Relaxed structures: P63/mmc SrIn2P2(0001) on P41212 SiO2(001)

5 cells of SrIn2P2(0001) on 3 of SiO2(001), with [1-100] along [110]; the film is strained by +2.3% and −1.5% in the plane and −0.2% along its normal. The learned potential PET-MAD placed the film on the substrate, for up to three pairs of terminations. DFT then relaxed up to 6 Å on each side of the interface, with the rest of the substrate held and the rest of the film rigid, and the same atoms of each slab alone.

The interface (30 In, 66 O, 30 P, 33 Si and 15 Sr atoms), relaxed in r2SCAN+rVV10:
174
Lattice="4.9536 4.9536 0 -9.9073 4.9536 0 0 0 57.6" pbc="T T F"
O -0.788 1.311 7.005
O -5.742 6.264 7.005
O -0.788 6.264 7.005
Si 0.475 0.944 7.75
Si -4.478 5.897 7.75
Si 0.475 5.897 7.75
O -8.805 4.433 7.917
O -3.851 4.433 7.917
O 1.103 4.433 7.917
O -3.611 1.916 8.686
O 1.343 1.916 8.686
O -3.611 6.87 8.686
Si -3.424 3.457 9.136
Si 1.529 3.457 9.136
Si -3.424 8.41 9.136
O -6.844 3.669 9.573
O -1.89 3.669 9.573
O 3.064 3.669 9.573
O -4.367 3.775 10.415
O 0.586 3.775 10.415
O -4.367 8.728 10.415
Si -5.907 3.99 10.848
Si -0.953 3.99 10.848
Si -5.907 8.944 10.848
O -6.117 5.529 11.286
O -1.163 5.53 11.286
O 3.791 5.529 11.286
O -1.302 3.046 12.106
O -6.256 7.999 12.106
O -1.302 7.999 12.106
Si -1.513 1.512 12.556
Si -6.466 6.466 12.556
Si -1.513 6.466 12.556
O -7.999 6.256 13.006
O -3.046 6.256 13.006
O 1.908 6.256 13.006
O -0.569 1.174 13.82
O -5.523 6.128 13.82
O -0.569 6.128 13.82
Si 0.964 0.964 14.27
Si -3.989 5.918 14.27
Si 0.964 5.918 14.27
O -8.733 4.385 14.72
O -3.779 4.385 14.72
O 1.174 4.385 14.72
O -3.651 1.908 15.534
O 1.302 1.908 15.534
O -3.651 6.862 15.534
Si -3.441 3.441 15.984
Si 1.512 3.441 15.984
Si -3.441 8.395 15.984
O -6.862 3.651 16.433
O -1.908 3.651 16.433
O 3.046 3.651 16.433
O -4.385 3.779 17.247
O 0.569 3.779 17.247
O -4.385 8.733 17.247
Si -5.918 3.989 17.697
Si -0.964 3.989 17.697
Si 3.989 3.989 17.697
O -6.128 5.523 18.147
O -1.174 5.523 18.147
O 3.779 5.523 18.147
O -1.302 3.046 18.961
O -6.256 7.999 18.961
O -1.302 7.999 18.961
Si -1.513 1.512 19.411
Si -6.466 6.466 19.411
Si -1.513 6.466 19.411
O 1.89 6.261 19.787
O -3.035 6.144 19.859
O -7.987 6.159 19.866
O -0.562 1.168 20.678
O -5.505 6.225 20.691
O -0.581 6.21 20.69
Si 0.952 5.903 21.044
Si -8.936 5.893 21.15
Si -3.988 5.906 21.146
O 1.046 4.326 21.361
O -4.02 4.364 21.65
O -8.77 4.393 21.727
O -3.558 1.824 22.32
O 1.396 1.936 22.348
O -3.454 6.848 22.349
Si 1.482 3.509 22.678
Si -3.517 3.359 22.814
O 2.993 3.984 23.025
Si -3.479 8.342 22.951
O -1.987 3.751 23.126
O -7.022 3.814 23.64
O 0.529 3.825 23.939
O -4.461 3.413 24.144
O -4.601 8.396 24.129
Si -1.022 4.125 24.383
Si 3.821 4.12 24.415
Si -5.799 4.228 24.622
O -1.154 5.67 24.778
O -5.423 5.778 24.757
O -0.684 0.616 24.98
In -1.475 2.367 26.203
In -8.806 4.821 26.328
In 2.435 3.46 26.468
In -4.464 5.835 26.642
In -0.573 6.325 26.633
P -6.271 3.825 26.875
P 1.782 5.852 27.51
P 0.712 2.034 27.709
P -2.374 4.935 27.79
P -5.185 7.974 27.791
Sr -3.915 3.224 29.532
Sr 0.005 4.3 29.562
Sr 3.988 5.295 29.576
Sr -6.928 6.305 29.587
Sr -2.937 7.258 29.61
P -1.643 2.623 31.493
P 2.32 3.614 31.493
P -8.578 4.604 31.493
P -4.615 5.595 31.493
P -0.652 6.586 31.493
In 0.655 1.949 32.62
In -6.28 3.931 32.62
In -2.317 4.921 32.62
In 1.646 5.912 32.62
In -5.29 7.894 32.62
In 0.661 1.948 35.4
In -6.274 3.93 35.4
In -2.311 4.92 35.4
In 1.652 5.911 35.4
In -5.283 7.893 35.4
P -1.637 2.622 36.526
P 2.326 3.613 36.526
P -8.572 4.604 36.526
P -4.609 5.594 36.526
P -0.646 6.585 36.526
Sr -3.945 3.289 38.469
Sr 0.018 4.28 38.469
Sr 3.981 5.271 38.469
Sr -6.917 6.261 38.469
Sr -2.954 7.252 38.469
P 0.688 1.975 40.414
P -6.247 3.957 40.414
P -2.284 4.947 40.414
P 1.679 5.938 40.414
P -5.256 7.92 40.414
In -1.61 2.65 41.541
In 2.353 3.641 41.541
In -8.545 4.632 41.541
In -4.582 5.622 41.541
In -0.619 6.613 41.541
In -1.615 2.65 44.323
In 2.348 3.64 44.323
In -8.55 4.631 44.323
In -4.587 5.622 44.323
In -0.624 6.612 44.323
P 0.683 1.975 45.453
P -6.252 3.957 45.453
P -2.29 4.947 45.453
P 1.673 5.938 45.453
P -5.262 7.92 45.453
Sr -3.955 3.28 47.425
Sr 0.008 4.27 47.425
Sr 3.971 5.261 47.425
Sr -6.927 6.252 47.425
Sr -2.964 7.243 47.425
P -1.658 2.605 49.349
P 2.305 3.596 49.349
P -8.593 4.587 49.349
P -4.63 5.577 49.349
P -0.667 6.568 49.349
In 0.635 1.927 50.553
In -6.3 3.908 50.553
In -2.337 4.899 50.553
In 1.626 5.89 50.553
In -5.309 7.871 50.553

The strained slab of P63/mmc SrIn2P2(0001) alone (30 In, 30 P and 15 Sr atoms), relaxed in r2SCAN+rVV10:
75
Lattice="4.9536 4.9536 0 -9.9073 4.9536 0 0 0 38.4" pbc="T T F"
In -1.628 2.787 6.808
In -4.578 5.626 6.848
In -8.579 4.623 7.42
In 2.271 3.652 7.897
In -0.726 6.582 7.929
P 1.684 6.034 8.431
P 0.598 1.942 8.503
P -6.255 3.992 8.5
P -5.324 7.933 8.516
P -2.391 4.908 8.563
Sr -3.97 3.331 10.492
Sr -0.081 4.255 10.515
Sr 3.939 5.316 10.514
Sr -6.949 6.219 10.488
Sr -3.068 7.248 10.474
P -1.712 2.616 12.438
P 2.251 3.607 12.438
P -8.647 4.598 12.438
P -4.684 5.588 12.438
P -0.721 6.579 12.438
In 0.587 1.942 13.565
In -6.349 3.924 13.565
In -2.386 4.914 13.565
In 1.577 5.905 13.565
In -5.358 7.887 13.565
In 0.593 1.941 16.345
In -6.343 3.923 16.345
In -2.38 4.913 16.345
In 1.583 5.904 16.345
In -5.352 7.886 16.345
P -1.706 2.615 17.472
P 2.257 3.606 17.472
P -8.641 4.597 17.472
P -4.678 5.588 17.472
P -0.715 6.578 17.472
Sr -4.013 3.282 19.414
Sr -0.05 4.273 19.414
Sr 3.913 5.264 19.414
Sr -6.985 6.254 19.414
Sr -3.022 7.245 19.414
P 0.62 1.968 21.359
P -6.315 3.95 21.359
P -2.352 4.941 21.359
P 1.611 5.931 21.359
P -5.324 7.913 21.359
In -1.678 2.643 22.487
In 2.285 3.634 22.487
In -8.614 4.625 22.487
In -4.651 5.615 22.487
In -0.688 6.606 22.487
In -1.683 2.643 25.268
In 2.28 3.633 25.268
In -8.618 4.624 25.268
In -4.655 5.615 25.268
In -0.692 6.606 25.268
P 0.614 1.968 26.399
P -6.321 3.95 26.399
P -2.358 4.94 26.399
P 1.605 5.931 26.399
P -5.33 7.913 26.399
Sr -4.023 3.273 28.371
Sr -0.06 4.263 28.371
Sr 3.903 5.254 28.371
Sr -6.995 6.245 28.371
Sr -3.032 7.236 28.371
P -1.726 2.598 30.295
P 2.237 3.589 30.295
P -8.661 4.58 30.295
P -4.698 5.571 30.295
P -0.735 6.561 30.295
In 0.567 1.92 31.499
In -6.369 3.901 31.499
In -2.406 4.892 31.499
In 1.557 5.883 31.499
In -5.378 7.864 31.499

The interface (30 In, 66 O, 30 P, 33 Si and 15 Sr atoms), relaxed in r2SCAN+rVV10:
174
Lattice="4.9536 4.9536 0 -9.9073 4.9536 0 0 0 57.6" pbc="T T F"
O -1.911 1.301 6.661
O -6.865 6.255 6.661
O -1.911 6.255 6.661
Si -8.001 5.896 7.587
Si -3.047 5.896 7.587
Si 1.907 5.896 7.587
O -8.646 4.457 7.887
O -3.693 4.457 7.887
O 1.261 4.457 7.887
O -3.732 1.936 8.659
O 1.221 1.936 8.659
O -3.732 6.889 8.659
Si -3.45 3.454 9.134
Si 1.504 3.454 9.134
Si -3.45 8.407 9.134
O -6.868 3.633 9.606
O -1.915 3.633 9.606
O 3.039 3.633 9.606
O -4.394 3.786 10.394
O 0.56 3.786 10.394
O -4.394 8.74 10.394
Si -5.921 3.989 10.861
Si -0.968 3.989 10.861
Si 3.986 3.989 10.861
O -6.139 5.525 11.305
O -1.185 5.525 11.305
O 3.769 5.525 11.305
O -1.302 3.046 12.126
O -6.256 7.999 12.126
O -1.302 7.999 12.126
Si -1.513 1.512 12.576
Si -6.466 6.466 12.576
Si -1.513 6.466 12.576
O -7.999 6.256 13.026
O -3.046 6.256 13.026
O 1.908 6.256 13.026
O -0.569 1.174 13.84
O -5.523 6.128 13.84
O -0.569 6.128 13.84
Si 0.964 0.964 14.29
Si -3.989 5.918 14.29
Si 0.964 5.918 14.29
O -8.733 4.385 14.74
O -3.779 4.385 14.74
O 1.174 4.385 14.74
O -3.651 1.908 15.554
O 1.302 1.908 15.554
O -3.651 6.862 15.554
Si -3.441 3.441 16.003
Si 1.512 3.441 16.003
Si -3.441 8.395 16.003
O -6.862 3.651 16.453
O -1.908 3.651 16.453
O 3.046 3.651 16.453
O -4.385 3.779 17.267
O 0.569 3.779 17.267
O -4.385 8.733 17.267
Si -5.918 3.989 17.717
Si -0.964 3.989 17.717
Si 3.989 3.989 17.717
O -6.128 5.523 18.167
O -1.174 5.523 18.167
O 3.779 5.523 18.167
O -1.302 3.046 18.981
O -6.256 7.999 18.981
O -1.302 7.999 18.981
Si -1.513 1.512 19.431
Si -6.466 6.466 19.431
Si -1.513 6.466 19.431
O -3.074 6.245 19.728
O 1.912 6.2 19.893
O -7.969 6.206 19.976
O -0.56 1.226 20.708
O -0.593 6.121 20.703
O -5.493 6.16 20.685
Si -3.944 5.896 21.026
Si 0.951 0.989 21.233
Si 0.945 5.908 21.153
O -3.715 4.351 21.414
O 1.13 4.401 21.684
O -3.901 9.373 21.761
O -3.434 6.828 22.241
O -3.677 1.941 22.385
O 1.288 1.964 22.487
Si -4.006 3.477 22.735
Si -3.959 8.212 22.875
Si 1.042 3.481 23.005
O -5.546 3.708 23.166
O -5.476 7.903 23.362
O -0.416 3.586 23.695
O -3.042 3.936 23.95
O 2.162 3.942 24.103
O -3.023 8.596 24.149
Si -6.407 3.239 24.475
Si -1.69 3.403 24.679
Si -6.444 8.047 24.655
O -1.289 6.649 24.788
O -1.842 1.894 25.193
O -7.112 6.765 25.388
In -1.554 5.42 26.464
In -5.639 4.444 26.612
In -4.71 8.441 26.629
In 1.534 2.233 27.031
In -2.53 1.379 27.055
P -3.908 6.05 27.671
P 0.084 6.967 27.899
P -0.746 2.989 28.033
P -7.893 4.879 27.999
P 3.019 4.05 28.123
Sr -3.191 3.713 29.75
Sr -6.136 6.622 29.812
Sr -2.191 7.585 29.787
Sr -0.196 0.672 29.939
Sr 0.747 4.711 29.932
P -2.511 1.378 31.818
P 1.452 2.368 31.818
P -5.483 4.35 31.818
P -1.52 5.34 31.818
P -4.493 8.313 31.818
In -0.847 3.042 32.945
In 3.116 4.033 32.945
In -7.782 5.024 32.945
In -3.819 6.015 32.945
In 0.144 7.005 32.945
In -0.846 3.036 35.725
In 3.117 4.027 35.725
In -7.781 5.018 35.725
In -3.818 6.008 35.725
In 0.145 6.999 35.725
P -2.51 1.371 36.852
P 1.453 2.362 36.852
P -5.483 4.344 36.852
P -1.52 5.334 36.852
P -4.492 8.306 36.852
Sr -0.205 0.707 38.794
Sr -3.177 3.679 38.794
Sr 0.786 4.67 38.794
Sr -6.149 6.651 38.794
Sr -2.187 7.642 38.794
P -0.873 3.009 40.739
P 3.09 4 40.739
P -7.808 4.99 40.739
P -3.845 5.981 40.739
P 0.118 6.972 40.739
In -2.538 1.344 41.867
In 1.425 2.335 41.867
In -5.511 4.316 41.867
In -1.548 5.307 41.867
In -4.52 8.28 41.867
In -2.538 1.349 44.648
In 1.425 2.34 44.648
In -5.51 4.321 44.648
In -1.547 5.312 44.648
In -4.519 8.284 44.648
P -0.873 3.014 45.779
P 3.09 4.005 45.779
P -7.808 4.996 45.779
P -3.845 5.987 45.779
P 0.118 6.977 45.779
Sr -0.196 0.717 47.751
Sr -3.168 3.689 47.751
Sr 0.795 4.68 47.751
Sr -6.14 6.661 47.751
Sr -2.177 7.652 47.751
P -2.493 1.392 49.675
P 1.47 2.382 49.675
P -5.466 4.364 49.675
P -1.503 5.355 49.675
P -4.475 8.327 49.675
In -0.824 3.062 50.879
In 3.139 4.053 50.879
In -7.76 5.044 50.879
In -3.797 6.035 50.879
In 0.166 7.025 50.879
